Relaxed structures from a DFT study of these cases:
- an N dangling bond (backed by three Ga) with O in place of the N near the interface of Al2SiO5 on GaN(0001)
- an N dangling bond (backed by three Ga) near the interface of Al2SiO5 on GaN(0001)

They can include metastable forms and reference structures, such as a clean host or a free molecule. Learned potentials proposed many of the starting structures, and made any amorphous part.

A periodic cell (Al30Ga75H3N74O77Si15), relaxed in HSE06:
274
Lattice="11.4785 0 0 -0.4415 11.47 0 0.5053 -0.5656 23.5528" pbc="T T T"
N 1.005 10.158 0.046
N 0.484 1.66 0.063
N 2.699 3.947 0.099
N 8.073 5.551 0.087
N 10.284 7.852 0.079
N 7.232 8.607 0.058
N 9.374 10.875 0.084
O 3.587 0.936 0.195
Ga 8.449 0.728 0.498
Ga 5.373 1.499 0.505
Ga 7.569 3.73 0.549
Ga 3.635 7.545 0.54
Ga 10.689 3.001 0.648
Ga 4.507 4.519 0.585
Ga 1.422 5.296 0.636
Ga 9.874 6.008 0.622
Ga 6.693 6.825 0.632
Ga 5.845 9.837 0.57
Ga 2.816 10.57 0.604
Ga 2.239 2.194 0.713
Ga 0.589 8.342 0.661
Ga 8.933 9.084 0.73
Ga -0.338 11.383 0.723
N 8.468 0.69 2.481
N 5.402 1.45 2.488
N 7.598 3.741 2.517
N 3.616 7.565 2.536
N 5.845 9.883 2.534
N 2.285 2.198 2.633
N 10.688 2.979 2.594
N 4.509 4.5 2.557
N 1.428 5.298 2.586
N 9.825 6.041 2.577
N 6.722 6.811 2.588
N 0.561 8.337 2.593
N 8.945 9.102 2.645
N 2.755 10.616 2.566
N -0.348 11.381 2.639
Ga 6.715 0.189 3.175
Ga 3.645 0.927 3.19
Ga 8.908 2.469 3.175
Ga 5.834 3.232 3.167
Ga 2.751 4.002 3.203
Ga 11.143 4.767 3.215
Ga 8.045 5.526 3.184
Ga 4.944 6.29 3.174
Ga 1.884 7.066 3.234
Ga 10.274 7.819 3.234
Ga 7.154 8.595 3.208
Ga 4.079 9.341 3.183
Ga 1.002 10.118 3.243
Ga 9.348 10.9 3.228
Ga 0.524 1.702 3.259
N 6.72 0.184 5.135
N 8.923 2.465 5.131
N 5.833 3.233 5.126
N 8.047 5.526 5.142
N 4.946 6.292 5.133
N 4.072 9.352 5.146
N 3.631 0.933 5.154
N 0.536 1.696 5.201
N 2.744 3.992 5.159
N 11.143 4.76 5.161
N 1.869 7.065 5.179
N 10.268 7.831 5.18
N 7.156 8.596 5.16
N 0.987 10.124 5.188
N 9.363 10.893 5.172
Ga 11.572 -0.089 5.832
Ga 8.482 0.692 5.795
Ga 5.391 1.457 5.777
Ga 2.312 2.21 5.809
Ga 10.685 2.979 5.788
Ga 7.597 3.738 5.766
Ga 4.511 4.513 5.773
Ga 1.431 5.274 5.795
Ga 9.817 6.038 5.775
Ga 6.707 6.801 5.767
Ga 3.643 7.569 5.796
Ga 0.556 8.344 5.827
Ga 8.924 9.101 5.794
Ga 5.829 9.869 5.79
Ga 2.756 10.622 5.818
N 8.494 0.69 7.743
N 5.38 1.464 7.726
N 10.694 2.979 7.738
N 7.599 3.734 7.719
N 4.502 4.513 7.725
N 1.434 5.276 7.741
N 9.829 6.04 7.718
N 6.703 6.799 7.717
N 3.644 7.565 7.741
N 8.928 9.096 7.747
N 5.824 9.871 7.743
N 11.565 -0.094 7.795
N 2.304 2.205 7.779
N 0.566 8.359 7.779
N 2.746 10.617 7.784
Ga 6.714 0.198 8.344
Ga 8.05 5.535 8.304
Ga 3.639 0.924 8.407
Ga 0.522 1.699 8.39
Ga 8.934 2.476 8.373
Ga 5.82 3.249 8.36
Ga 2.751 4.006 8.389
Ga 11.15 4.761 8.354
Ga 4.943 6.282 8.398
Ga 1.887 7.059 8.386
Ga 10.272 7.825 8.359
Ga 7.152 8.582 8.358
Ga 4.068 9.329 8.424
Ga 9.347 10.87 8.422
Ga 0.989 10.139 8.469
N 8.072 5.547 10.23
N 6.708 0.228 10.267
N 8.947 2.493 10.333
N 5.812 3.267 10.307
N 11.165 4.756 10.304
N 1.892 7.055 10.318
N 10.304 7.813 10.295
N 7.139 8.569 10.298
N 3.637 0.917 10.377
N 0.502 1.695 10.354
N 2.738 4.006 10.358
N 4.937 6.259 10.357
N 4.067 9.299 10.377
N 9.306 10.861 10.4
N 0.975 10.173 10.482
Ga 9.829 6.04 10.846
Ga 5.402 1.469 10.935
Ga 2.286 2.206 10.883
Ga 7.596 3.795 10.851
Ga 6.717 6.777 10.884
Ga 0.578 8.324 10.938
Ga 5.841 9.884 10.895
Ga 11.483 -0.061 11.042
Ga 8.437 0.717 10.958
Ga 10.699 3.008 10.973
Ga 4.496 4.507 11.04
Ga 1.429 5.302 10.954
Ga 8.907 9.02 10.994
Ga 3.634 7.521 11.105
Ga 2.812 10.593 11.107
H 9.024 8.661 12.48
O 6.005 10.339 12.607
O 2.232 2.092 12.744
O 7.571 3.83 12.699
O 9.792 5.671 12.691
O 6.849 6.407 12.67
O 0.951 8.186 12.747
O 8.342 1.088 12.827
O 5.454 1.823 12.795
O 11.082 0.382 12.895
O 11.105 3.161 12.878
O 4.156 4.16 12.912
O 1.179 5.455 12.855
O 3.557 7.072 12.881
O 3.289 10.453 12.877
Al 7.109 2.265 13.413
Al 0.613 1.78 13.511
Al 11.135 4.834 13.484
Al 8.195 5.43 13.498
Al 3.863 2.24 13.599
Al 2.152 6.648 13.785
Al 9.501 0.189 13.879
O 8.142 10.095 14.002
Si 6.457 10.076 14.091
Si 0.551 8.815 14.178
Al 6.36 7.041 14.272
Si 4.279 4.763 14.441
O 1.335 10.196 14.445
Si 2.866 10.8 14.374
O 10.495 8.88 14.473
O 3.453 0.898 14.643
O 8.132 7.036 14.608
O 5.953 8.646 14.617
O 5.56 5.601 14.829
Al 8.835 8.635 14.842
O 8.767 4.483 14.868
O 7.116 2.401 15.085
O 4.095 3.251 15.131
O 2.954 5.508 15.096
O 1.157 7.533 15.068
O 6.483 -0.291 15.161
O 0.781 1.717 15.183
O 11.196 5.25 15.26
O 9.719 0.756 15.457
O 3.556 10.284 15.83
Si 9.77 4.76 16.025
Al 0.107 6.755 16.427
O 8.616 9.238 16.411
Al 5.615 -0.376 16.643
Al 1.081 0.836 16.572
Si 6.682 2.437 16.58
Al 3.645 2.398 16.741
O 5.319 1.516 16.838
O 10.108 3.372 16.847
O 0.782 10.59 16.882
Al 9.497 1.356 17.006
O 1.769 3.512 16.961
Al 2.78 5.039 16.962
O 9.701 6.112 16.953
O 6.597 3.886 17.226
O 2.704 0.986 17.298
O 1.471 6.184 17.413
O 11.171 8.158 17.38
Al 2.662 10.639 17.381
O 7.788 1.617 17.535
Al 11.711 3.244 17.69
O 4.005 3.879 17.746
O 3.896 6.601 17.698
O 6.715 6.769 17.752
Si 8.151 9.701 17.828
O 6.541 10.134 17.769
O 11.31 1.391 17.873
Si 0.402 9.425 17.963
O 9.373 -0.281 18.228
Al 8.439 6.731 18.229
O 2.031 9.052 18.185
O 4.217 10.797 18.2
Al 2.419 7.321 18.449
Si 5.321 6.889 18.531
Al 5.555 4.077 18.599
O 8.453 8.443 18.812
O 11.321 4.1 19.146
Al 10.758 0.149 19.248
Al 5.44 10.053 19.211
O 11.244 10.191 19.195
O 8.846 5.313 19.274
O 4.965 8.296 19.272
Al 7.546 1.73 19.396
O 9.171 2.545 19.462
O 6.213 2.825 19.646
O 5.375 5.578 19.559
Si 9.775 4.089 19.66
O 7.092 0.087 19.979
O 2.07 6.944 20.05
O 10.693 0.903 20.899
O 5.348 10.011 21.066
O 1.728 -0.381 21.291
O 1.419 2.572 21.322
O 10.14 3.815 21.288
O 2.318 4.729 21.342
O 9.389 7.315 21.322
O 7.668 1.987 21.351
O 4.618 2.688 21.405
O 6.348 7.495 21.36
O 2.917 9.019 21.372
O 8.024 9.855 21.366
Al 9.443 2.145 21.529
Si 6.248 2.952 21.508
O 6.716 4.491 21.516
Al 5.665 5.872 21.515
O 0.288 6.033 21.489
Si 2.413 6.36 21.504
O 4.049 6.678 21.515
Al 4.603 8.436 21.534
O 0.234 8.65 21.476
Si 6.736 10.8 21.48
Al 0.467 4.237 21.597
Al 7.922 8.139 21.712
Al 0.842 0.99 21.756
Al 3.049 3.205 21.804
Si 1.523 9.598 21.822
Si 10.874 7.321 21.876
H 8.535 5 22.621
H 9.885 10.23 22.62
N 7.15 -0.339 23.257
N 9.469 1.931 23.43
N 6.303 2.686 23.421
N 2.315 6.527 23.382
N 11.692 4.171 23.53
N 5.47 5.721 23.54
N 4.623 8.761 23.501

A periodic cell (Al30Ga75H3N74O77Si15, charge +1, net moment 1 μB), relaxed in HSE06:
274
Lattice="11.4785 0 0 -0.4415 11.47 0 0.5053 -0.5656 23.5528" pbc="T T T"
N 1.004 10.159 0.046
N 0.482 1.661 0.062
N 2.697 3.948 0.097
N 8.072 5.553 0.088
N 10.284 7.853 0.078
N 7.231 8.609 0.057
N 9.373 10.877 0.084
O 3.586 0.937 0.2
Ga 8.447 0.73 0.491
Ga 5.372 1.499 0.5
Ga 7.567 3.731 0.542
Ga 3.633 7.547 0.526
Ga 10.686 3.003 0.64
Ga 4.504 4.519 0.578
Ga 1.42 5.297 0.626
Ga 9.874 6.009 0.612
Ga 6.692 6.828 0.624
Ga 5.845 9.84 0.56
Ga 2.816 10.57 0.593
Ga 2.237 2.195 0.705
Ga 0.589 8.343 0.655
Ga 8.932 9.085 0.723
Ga -0.338 11.384 0.716
N 8.468 0.691 2.481
N 5.401 1.45 2.489
N 7.596 3.742 2.517
N 3.615 7.565 2.533
N 5.845 9.884 2.532
N 2.284 2.197 2.631
N 10.687 2.98 2.592
N 4.507 4.5 2.556
N 1.427 5.297 2.583
N 9.825 6.041 2.575
N 6.721 6.812 2.586
N 0.562 8.337 2.592
N 8.945 9.102 2.643
N 2.755 10.615 2.563
N -0.348 11.38 2.637
Ga 6.715 0.189 3.169
Ga 3.645 0.926 3.183
Ga 8.908 2.469 3.168
Ga 5.834 3.231 3.162
Ga 2.749 3.999 3.197
Ga 11.143 4.766 3.208
Ga 8.045 5.526 3.177
Ga 4.945 6.289 3.166
Ga 1.884 7.064 3.228
Ga 10.274 7.818 3.227
Ga 7.155 8.595 3.201
Ga 4.08 9.341 3.175
Ga 1.003 10.118 3.236
Ga 9.348 10.901 3.221
Ga 0.523 1.701 3.253
N 6.719 0.185 5.133
N 8.921 2.467 5.128
N 5.831 3.234 5.123
N 8.046 5.527 5.139
N 4.944 6.293 5.129
N 4.071 9.353 5.142
N 3.63 0.933 5.151
N 0.534 1.698 5.199
N 2.741 3.992 5.157
N 11.142 4.761 5.158
N 1.867 7.065 5.176
N 10.267 7.832 5.177
N 7.155 8.597 5.157
N 0.986 10.124 5.185
N 9.362 10.894 5.17
Ga 11.569 -0.086 5.831
Ga 8.479 0.695 5.793
Ga 5.386 1.459 5.776
Ga 2.308 2.211 5.81
Ga 10.682 2.981 5.787
Ga 7.594 3.741 5.765
Ga 4.506 4.515 5.773
Ga 1.428 5.275 5.794
Ga 9.814 6.041 5.774
Ga 6.704 6.805 5.765
Ga 3.639 7.573 5.795
Ga 0.553 8.347 5.826
Ga 8.921 9.105 5.792
Ga 5.825 9.872 5.787
Ga 2.753 10.624 5.817
N 8.495 0.69 7.74
N 5.379 1.464 7.723
N 10.693 2.978 7.735
N 7.598 3.734 7.716
N 4.5 4.512 7.723
N 1.433 5.275 7.738
N 9.829 6.039 7.715
N 6.701 6.798 7.715
N 3.643 7.564 7.738
N 8.928 9.096 7.744
N 5.824 9.87 7.739
N 11.565 -0.095 7.792
N 2.304 2.204 7.777
N 0.567 8.359 7.776
N 2.747 10.616 7.78
Ga 6.716 0.197 8.346
Ga 8.051 5.532 8.308
Ga 3.641 0.922 8.413
Ga 0.522 1.697 8.395
Ga 8.935 2.474 8.378
Ga 5.821 3.247 8.365
Ga 2.751 4.003 8.396
Ga 11.151 4.758 8.36
Ga 4.944 6.279 8.404
Ga 1.887 7.055 8.39
Ga 10.273 7.823 8.362
Ga 7.153 8.58 8.361
Ga 4.07 9.327 8.428
Ga 9.348 10.87 8.425
Ga 0.99 10.138 8.474
N 8.072 5.546 10.229
N 6.708 0.228 10.264
N 8.947 2.492 10.332
N 5.811 3.267 10.307
N 11.165 4.755 10.303
N 1.89 7.052 10.316
N 10.305 7.81 10.293
N 7.141 8.568 10.296
N 3.638 0.915 10.377
N 0.501 1.694 10.352
N 2.737 4.006 10.359
N 4.937 6.257 10.357
N 4.068 9.296 10.376
N 9.307 10.861 10.397
N 0.976 10.172 10.479
Ga 5.401 1.468 10.942
Ga 2.284 2.205 10.889
Ga 7.595 3.795 10.858
Ga 9.828 6.039 10.854
Ga 6.716 6.778 10.891
Ga 0.576 8.325 10.944
Ga 5.839 9.886 10.9
Ga 11.482 -0.06 11.049
Ga 8.435 0.717 10.965
Ga 10.698 3.007 10.982
Ga 1.426 5.301 10.967
Ga 8.906 9.023 10.996
Ga 4.494 4.507 11.053
Ga 3.63 7.522 11.112
Ga 2.81 10.592 11.116
H 9.036 8.664 12.479
O 6.017 10.347 12.605
O 2.231 2.09 12.744
O 7.571 3.828 12.701
O 9.791 5.67 12.69
O 6.849 6.404 12.671
O 0.946 8.187 12.742
O 8.346 1.085 12.828
O 5.456 1.822 12.795
O 11.084 0.38 12.894
O 11.106 3.159 12.878
O 4.156 4.157 12.916
O 1.174 5.452 12.86
O 3.552 7.063 12.879
O 3.295 10.434 12.877
Al 7.113 2.261 13.418
Al 0.614 1.779 13.518
Al 11.129 4.831 13.497
Al 8.197 5.428 13.507
Al 3.863 2.234 13.605
Al 2.156 6.634 13.798
Al 9.503 0.184 13.884
O 8.146 10.088 14.003
Si 6.46 10.074 14.092
Si 0.551 8.81 14.178
Al 6.36 7.038 14.277
Si 4.283 4.754 14.449
O 1.335 10.19 14.441
Si 2.868 10.788 14.375
O 10.494 8.871 14.47
O 3.454 0.886 14.634
O 8.131 7.03 14.61
O 5.948 8.643 14.605
O 5.566 5.593 14.828
O 8.79 4.475 14.863
Al 8.837 8.629 14.852
O 7.122 2.402 15.088
O 4.096 3.243 15.134
O 2.958 5.502 15.101
O 1.16 7.529 15.065
O 6.486 -0.292 15.16
O 0.785 1.724 15.187
O 11.203 5.252 15.268
O 9.724 0.758 15.458
O 3.558 10.279 15.831
Si 9.776 4.76 16.034
Al 0.109 6.758 16.429
O 8.613 9.233 16.417
Al 5.618 -0.378 16.644
Al 1.086 0.847 16.579
Si 6.689 2.438 16.584
O 5.326 1.517 16.841
Al 3.656 2.4 16.753
O 10.112 3.379 16.866
O 0.784 10.599 16.882
Al 9.503 1.35 17.01
O 1.768 3.514 16.981
Al 2.779 5.039 16.973
O 9.698 6.116 16.955
O 6.607 3.888 17.227
O 2.711 0.989 17.298
O 1.471 6.188 17.416
O 11.171 8.165 17.373
Al 2.664 10.641 17.38
O 7.795 1.62 17.538
Al 11.712 3.249 17.713
O 4.013 3.885 17.747
O 3.897 6.606 17.703
O 6.712 6.777 17.755
Si 8.15 9.701 17.834
O 6.54 10.133 17.77
O 11.311 1.393 17.881
Si 0.403 9.431 17.959
O 9.375 -0.281 18.229
Al 8.437 6.736 18.23
O 2.031 9.056 18.183
O 4.218 10.798 18.199
Al 2.418 7.327 18.448
Si 5.32 6.895 18.536
Al 5.563 4.084 18.598
O 8.451 8.445 18.822
O 11.322 4.099 19.177
Al 5.439 10.059 19.213
O 11.247 10.19 19.197
Al 10.76 0.146 19.251
O 8.842 5.317 19.277
O 4.962 8.299 19.288
Al 7.545 1.729 19.394
O 9.166 2.548 19.479
O 6.215 2.829 19.648
O 5.378 5.582 19.563
Si 9.768 4.096 19.672
O 7.092 0.086 19.974
O 2.071 6.95 20.049
O 10.69 0.902 20.902
O 5.348 10.017 21.07
O 1.73 -0.378 21.293
O 1.417 2.573 21.32
O 10.127 3.824 21.302
O 2.318 4.729 21.339
O 9.389 7.313 21.324
O 7.66 1.977 21.359
O 4.617 2.682 21.408
O 6.348 7.494 21.362
O 2.918 9.02 21.375
O 8.026 9.86 21.371
Al 9.438 2.147 21.522
Si 6.245 2.95 21.502
O 6.714 4.489 21.522
Al 5.665 5.871 21.505
O 0.294 6.037 21.491
Si 2.41 6.36 21.5
O 4.047 6.677 21.52
Al 4.605 8.434 21.516
O 0.232 8.653 21.478
Si 6.737 10.805 21.477
Al 0.463 4.237 21.578
Al 7.923 8.142 21.703
Al 0.84 0.991 21.752
Al 3.047 3.204 21.797
Si 1.523 9.6 21.817
Si 10.875 7.323 21.872
H 8.535 5 22.622
H 9.884 10.232 22.62
N 7.149 -0.338 23.259
N 9.466 1.932 23.43
N 6.301 2.687 23.425
N 2.314 6.527 23.383
N 11.691 4.172 23.525
N 5.47 5.721 23.542
N 4.624 8.761 23.498
